Relaxed point defects in ZnAl8Se4As6 (C222)

Each is one defect in a periodic cell, named by the atoms that it adds and removes. Nearby atoms may have rearranged, and its site needn't be the most stable one. Unless it was free, the lattice is the bulk crystal's, which may come from another functional.

Be in place of one Al atom (Al31As24BeSe16Zn4, charge +1), loosely relaxed in r2SCAN+rVV10:
76
Lattice="0 11.1981 0 0 5.5991 -11.1974 -14.0174 2.7995 5.5987" pbc="T T T"
Zn 0.001 5.609 -11.176
Se -1.311 9.704 -9.696
Se -1.336 15.375 -9.673
Al -5.623 13.931 -8.454
Al -2.885 5.546 -8.397
Al -5.565 8.444 -8.377
Al -2.72 11.191 -8.378
Se -1.291 12.671 -7.089
As -7 7.008 -7.018
As -9.884 9.8 -7.013
As -4.124 9.811 -6.961
As -7.051 12.595 -7.018
As -4.203 15.273 -7.025
As -9.863 15.425 -7.01
Se -1.944 6.93 -6.389
Al -5.567 5.562 -5.681
Al -5.562 11.244 -5.651
Al -8.463 8.384 -5.624
Al -11.292 11.203 -5.597
Zn -0.003 11.203 -5.593
Zn -14.002 13.98 -5.57
Al -8.441 14.022 -5.614
Al -2.702 13.958 -5.606
Al -11.306 16.802 -5.609
Be -2.777 8.86 -5.513
As -3.759 6.894 -4.567
As -7.002 9.817 -4.27
As -9.892 7.008 -4.201
Se -1.359 9.767 -4.151
As -9.861 12.609 -4.207
As -4.156 12.612 -4.199
As -6.991 15.424 -4.214
Se -1.249 3.981 -4.064
Se -12.719 9.89 -4.109
Se -12.693 15.469 -4.12
Al -2.605 5.548 -2.815
Al -8.449 5.607 -2.832
Al -11.305 8.422 -2.805
Al -5.626 8.565 -2.761
Al -8.429 11.216 -2.811
Al -2.684 11.249 -2.825
Al -11.294 13.99 -2.791
Al -5.57 14.019 -2.817
Se -12.746 6.978 -1.471
As -6.95 6.992 -1.466
Se -1.278 7.069 -1.455
Se -12.712 12.514 -1.465
Se -1.296 1.48 -1.45
As -4.122 4.218 -1.437
As -9.858 9.809 -1.425
As -4.074 9.813 -1.411
As -6.996 12.615 -1.415
As -9.87 15.418 -1.412
Al -2.699 2.821 -0.011
Al -11.31 5.613 -0.015
Al -5.543 5.597 -0.021
Al -8.425 8.41 -0.04
Al -2.692 8.387 0.022
Al -11.281 11.205 -0.012
Al -5.57 11.211 -0.019
Al -8.44 14.011 -0.005
Zn -13.977 8.328 0.158
As -4.153 1.44 1.393
As -6.993 4.215 1.381
As -9.861 7.006 1.366
As -4.127 6.98 1.387
As -6.997 9.798 1.364
As -9.864 12.6 1.393
Se -12.69 9.897 1.487
Se -12.685 15.465 1.461
Al -8.457 5.591 2.775
Al -11.268 8.41 2.794
Al -8.427 11.201 2.776
Al -11.301 13.987 2.797
Se -12.681 6.942 4.127
Se -12.726 12.534 4.136

Be in place of one Al atom (Al31As24BeSe16Zn4, atomic moments summing to 0.6 μB), relaxed in r2SCAN+rVV10:
76
Lattice="0 11.1981 0 0 5.5991 -11.1974 -14.0174 2.7995 5.5987" pbc="T T T"
Se -1.313 9.733 -9.729
Se -1.33 15.328 -9.741
Al -2.734 5.594 -8.4
Al -5.618 8.375 -8.361
Al -2.728 11.195 -8.396
Al -5.586 13.994 -8.394
Se -1.311 7.06 -7.075
Se -1.316 12.665 -7.064
As -4.147 9.791 -7.004
As -7.006 12.585 -6.999
As -9.863 15.407 -7
As -4.164 15.405 -6.996
As -7.091 7.093 -6.901
As -9.766 9.705 -6.918
Al -5.613 5.638 -5.619
Zn -0.005 5.585 -5.616
Be -8.462 8.399 -5.606
Al -2.73 8.389 -5.604
Al -11.257 11.145 -5.625
Al -5.612 11.153 -5.585
Zn -0.006 11.206 -5.58
Zn -14.013 14 -5.599
Al -8.442 13.994 -5.602
Al -2.746 13.989 -5.604
Al -11.257 16.836 -5.576
As -9.766 7.082 -4.287
As -7.09 9.695 -4.303
As -4.149 6.996 -4.193
As -9.862 12.577 -4.205
As -4.164 12.581 -4.202
As -7.004 15.401 -4.203
Se -1.324 4.121 -4.142
Se -1.321 9.724 -4.13
Se -12.685 9.857 -4.13
Se -12.673 15.468 -4.134
Al -8.453 5.637 -2.836
Al -2.726 5.594 -2.805
Al -11.255 8.367 -2.842
Al -5.622 8.411 -2.841
Al -8.421 11.144 -2.846
Al -2.733 11.195 -2.801
Al -11.286 13.988 -2.806
Al -5.587 13.991 -2.806
Se -1.328 1.468 -1.463
Se -12.678 6.924 -1.486
Se -1.312 7.062 -1.474
Se -12.698 12.535 -1.463
As -4.147 4.189 -1.405
As -7.003 7 -1.393
As -9.863 9.791 -1.404
As -4.163 9.785 -1.42
As -7.011 12.57 -1.42
As -9.858 15.41 -1.424
Al -2.735 2.799 0.012
Al -11.29 5.596 -0.004
Al -5.578 5.591 -0.001
Al -8.444 8.395 0.013
Al -2.735 8.392 -0.016
Al -11.293 11.196 -0.003
Al -5.576 11.191 -0.003
Zn -0.006 11.2 -0.002
Al -8.444 13.99 -0.023
As -4.164 1.401 1.415
As -7.005 4.183 1.391
As -9.859 6.98 1.418
As -4.148 7 1.401
As -7.011 9.812 1.416
As -9.86 12.596 1.401
Se -12.691 9.854 1.461
Se -12.671 15.463 1.482
Al -8.454 5.552 2.828
Al -11.291 8.392 2.805
Al -8.419 11.24 2.84
Al -11.257 14.014 2.838
Se -12.68 6.917 4.141
Se -12.689 12.529 4.133

Be in place of one Al atom (Al71As54BeSe36Zn9, charge -1), relaxed in r2SCAN+rVV10:
171
Lattice="14.0174 8.3986 0 14.0174 -8.3986 0 0 0 -16.7961" pbc="T T T"
Al 8.48 -2.754 -16.77
Zn 13.949 2.755 -16.777
Al 19.594 2.81 -16.794
Al 16.734 5.587 -16.791
As 9.948 -1.307 -15.482
As 7.017 -4.186 -15.405
As 18.164 -4.205 -15.387
As 4.14 -1.406 -15.395
As 21.026 -1.4 -15.4
Se 12.614 1.268 -15.405
As 7.015 1.394 -15.399
As 18.166 1.401 -15.394
As 23.887 1.41 -15.393
As 9.869 4.192 -15.394
Se 15.337 -6.931 -15.33
Se 12.696 -4.269 -15.316
Se 15.334 -1.328 -15.328
Se 15.322 4.251 -15.339
Se 12.698 6.93 -15.326
Al 5.581 -2.802 -13.999
Al 16.737 -2.792 -14.007
Al 22.458 -2.808 -14.006
Al 11.267 -2.749 -14.048
Al 2.725 -0.002 -13.999
Al 8.473 -0.032 -14.036
Al 19.596 0 -14
Al 25.306 0 -14.001
Al 5.589 2.791 -14.004
Al 11.316 2.752 -14.044
Al 16.731 2.799 -14.004
Al 22.451 2.81 -13.997
Se 12.697 -6.933 -12.664
Se 15.341 -4.264 -12.659
Se 12.699 -1.331 -12.66
Se 15.33 1.329 -12.667
Se 12.696 4.254 -12.676
Se 15.332 6.929 -12.666
As 9.878 -4.184 -12.618
As 21.024 -4.197 -12.595
As 7.013 -1.397 -12.607
As 18.164 -1.398 -12.6
As 23.887 -1.405 -12.602
As 4.146 1.403 -12.602
As 9.867 1.395 -12.612
As 21.025 1.401 -12.596
As 18.159 4.198 -12.604
Al 11.287 -5.585 -11.209
Al 16.744 -5.6 -11.197
Al 8.445 -2.796 -11.208
Zn 14.006 -2.798 -11.198
Al 19.593 -2.797 -11.198
Al 5.58 -0.002 -11.207
Al 11.287 0.004 -11.209
Al 16.738 0 -11.202
Al 22.464 0.002 -11.2
Al 8.449 2.794 -11.209
Zn 14.012 2.8 -11.2
Al 19.59 2.801 -11.199
Al 11.294 5.586 -11.21
Al 16.743 5.598 -11.201
Zn 14.015 8.397 -11.196
As 7.011 -4.196 -9.804
As 18.166 -4.202 -9.793
As 4.148 -1.401 -9.799
As 9.869 -1.394 -9.794
As 21.029 -1.396 -9.798
As 7.008 1.402 -9.803
As 18.163 1.396 -9.797
As 23.891 1.408 -9.797
As 9.869 4.201 -9.796
Se 15.335 -6.931 -9.726
Se 12.698 -4.273 -9.724
Se 15.336 -1.334 -9.728
Se 12.695 1.33 -9.727
Se 15.337 4.267 -9.73
Se 12.696 6.926 -9.732
Al 5.583 -2.797 -8.4
Al 11.29 -2.797 -8.399
Al 16.743 -2.798 -8.398
Al 22.455 -2.801 -8.396
Al 2.728 0 -8.397
Al 8.434 0.001 -8.398
Al 19.597 0.001 -8.398
Al 25.31 0.001 -8.398
Al 5.583 2.799 -8.395
Al 11.291 2.799 -8.396
Al 16.744 2.8 -8.398
Al 22.455 2.803 -8.398
Se 12.695 -6.926 -7.063
Se 15.337 -4.266 -7.066
Se 12.695 -1.329 -7.067
Se 15.337 1.335 -7.068
Se 12.698 4.275 -7.07
Se 15.334 6.931 -7.069
As 9.869 -4.198 -6.999
As 7.008 -1.4 -6.993
As 18.163 -1.394 -6.999
As 23.891 -1.406 -6.998
As 4.149 1.403 -6.996
As 9.869 1.396 -7.001
As 21.028 1.399 -6.997
As 7.011 4.198 -6.991
As 18.166 4.203 -7.003
Zn 14.015 -8.397 -5.6
Al 11.294 -5.585 -5.585
Al 16.742 -5.597 -5.595
Al 8.448 -2.792 -5.586
Zn 14.012 -2.8 -5.596
Al 19.59 -2.799 -5.596
Al 5.581 0.003 -5.587
Al 11.287 -0.002 -5.585
Al 16.738 0.001 -5.594
Al 22.463 -0.001 -5.595
Al 8.445 2.797 -5.587
Zn 14.007 2.799 -5.598
Al 19.593 2.799 -5.597
Al 11.287 5.587 -5.586
Al 16.744 5.601 -5.598
As 18.159 -4.196 -4.192
As 4.146 -1.402 -4.193
As 9.867 -1.395 -4.183
As 21.026 -1.4 -4.199
As 7.013 1.399 -4.187
As 18.163 1.399 -4.195
As 23.887 1.406 -4.194
As 9.878 4.185 -4.177
As 21.024 4.199 -4.2
Se 15.332 -6.928 -4.13
Se 12.696 -4.252 -4.12
Se 15.33 -1.327 -4.129
Se 12.699 1.333 -4.135
Se 15.34 4.266 -4.136
Se 12.696 6.934 -4.131
Al 5.589 -2.79 -2.792
Al 16.731 -2.797 -2.792
Al 22.452 -2.81 -2.798
Al 11.317 -2.75 -2.75
Al 2.724 0.003 -2.796
Al 8.474 0.033 -2.759
Al 19.596 0.001 -2.795
Al 25.306 0.001 -2.794
Al 5.58 2.804 -2.797
Al 16.737 2.795 -2.789
Al 22.459 2.809 -2.789
Al 11.266 2.751 -2.747
Se 12.699 -6.929 -1.469
Se 15.322 -4.249 -1.456
Se 15.335 1.33 -1.467
Se 12.696 4.272 -1.479
Se 15.336 6.932 -1.466
As 9.868 -4.19 -1.401
As 7.015 -1.392 -1.397
As 18.165 -1.399 -1.401
As 23.886 -1.407 -1.403
Se 12.615 -1.265 -1.392
As 4.14 1.407 -1.4
As 21.026 1.402 -1.395
As 7.017 4.187 -1.39
As 18.165 4.206 -1.408
As 9.949 1.309 -1.314
Al 11.292 -5.583 -0.001
Al 16.734 -5.586 -0.004
Zn 13.948 -2.752 -0.019
Al 19.593 -2.808 -0.001
Al 5.576 0.001 0.001
Be 11.286 0.005 0.002
Al 16.736 0.001 0.001
Al 22.464 0.001 0.001
Zn 28.03 0 0
Al 8.48 2.756 -0.025
Al 11.291 5.585 0.001
